Relaxed structures: Fm-3m Rb2Se(110) on Fd-3m Si(110)

1 cell of Rb2Se(110) on 2 of Si(110), with [1-10] along [001]; the film is strained by −3.9% and −3.9% in the plane and +3.9% along its normal. The learned potential PET-MAD placed the film on the substrate, for up to three pairs of terminations. DFT then relaxed up to 6 Å on each side of the interface, with the rest of the substrate held and the rest of the film rigid, and the same atoms of each slab alone.

The interface (4 H, 14 Rb, 7 Se and 48 Si atoms), relaxed in r2SCAN+rVV10:
73
Lattice="0 5.431 0 -7.6806 0 0 0 0 56" pbc="T T F"
H -7.673 2.223 6.887
H -3.832 2.223 6.887
H -5.749 4.58 6.887
H -1.909 4.58 6.887
Si -5.753 0.02 8.103
Si -1.913 0.02 8.103
Si -7.672 1.355 8.104
Si -3.832 1.355 8.104
Si -7.675 2.723 10.003
Si -3.835 2.723 10.003
Si -5.754 4.077 10.002
Si -1.914 4.077 10.002
Si -5.758 0.004 11.917
Si -1.918 0.004 11.917
Si -7.677 1.359 11.916
Si -3.836 1.359 11.916
Si -3.84 2.716 13.83
Si 0 2.716 13.83
Si -5.76 4.073 13.83
Si -1.92 4.073 13.83
Si -5.76 0 15.751
Si -1.92 0 15.751
Si -3.84 1.358 15.751
Si 0 1.358 15.751
Si -3.84 2.716 17.671
Si 0 2.716 17.671
Si -5.76 4.073 17.671
Si -1.92 4.073 17.671
Si -5.76 0 19.591
Si -1.92 0 19.591
Si -3.84 1.358 19.591
Si 0 1.358 19.591
Si -3.84 2.716 21.511
Si 0 2.716 21.511
Si -5.76 4.073 21.511
Si -1.92 4.073 21.511
Si -5.76 0 23.431
Si -1.92 0 23.431
Si -3.84 1.358 23.431
Si 0 1.358 23.431
Si -5.769 4.062 25.323
Si -1.915 4.063 25.324
Si -3.842 2.715 25.382
Si -0.002 2.672 25.437
Si -5.705 5.409 27.23
Si -1.982 5.412 27.23
Si -0.003 1.263 27.423
Si -3.846 1.455 27.398
Si -5.618 3.566 28.619
Si -2.059 3.579 28.631
Si -7.68 2.785 29.313
Si -3.837 2.493 29.624
Rb -5.611 5.268 31.45
Rb -2.059 5.27 31.466
Se -7.677 2.412 31.634
Rb -5.78 2.507 34.448
Rb -1.892 2.507 34.454
Se -3.837 5.219 34.476
Se -7.674 2.503 37.368
Rb -5.694 5.221 37.366
Rb -1.979 5.22 37.365
Rb -5.82 2.505 40.301
Rb -1.854 2.505 40.302
Se -3.834 5.219 40.304
Se -7.674 2.503 43.241
Rb -5.694 5.221 43.238
Rb -1.979 5.22 43.238
Rb -5.817 2.509 46.126
Rb -1.858 2.508 46.122
Se -3.841 5.225 46.261
Se -0.007 2.514 48.941
Rb -5.785 5.229 49.131
Rb -1.908 5.233 49.147

The strained slab of Fm-3m Rb2Se(110) alone (14 Rb and 7 Se atoms), relaxed in r2SCAN+rVV10:
21
Lattice="0 5.431 0 -7.6806 0 0 0 0 30.72" pbc="T T F"
Rb -5.779 5.218 6.54
Rb -1.893 5.225 6.516
Se -7.676 2.506 6.724
Se -3.831 5.222 9.419
Rb -5.811 2.508 9.541
Rb -1.857 2.509 9.542
Se -7.669 2.503 12.424
Rb -5.688 5.22 12.422
Rb -1.974 5.22 12.421
Rb -5.814 2.504 15.357
Rb -1.848 2.505 15.358
Se -3.828 5.218 15.36
Se -7.669 2.503 18.297
Rb -5.688 5.22 18.294
Rb -1.974 5.22 18.294
Rb -5.811 2.509 21.182
Rb -1.852 2.508 21.178
Se -3.835 5.225 21.318
Se -0.001 2.514 23.997
Rb -5.78 5.228 24.188
Rb -1.903 5.232 24.203
